Relaxed crystal structures

Zn3In2Te6 (R3), relaxed in r2SCAN+rVV10:
{"group": "R3", "cell": {"a": 7.488, "c": 21.419}, "sites": [["Zn", "9b", 0.0026, 0.3141, 0], ["In", "3a", 0, 0, 0.1635], ["In", "3a", 0, 0, 0.4965], ["Te", "3a", 0, 0, 0.2959], ["Te", "3a", 0, 0, 0.6279], ["Te", "3a", 0, 0, 0.949], ["Te", "9b", 0.0006, 0.296, 0.7892]]}
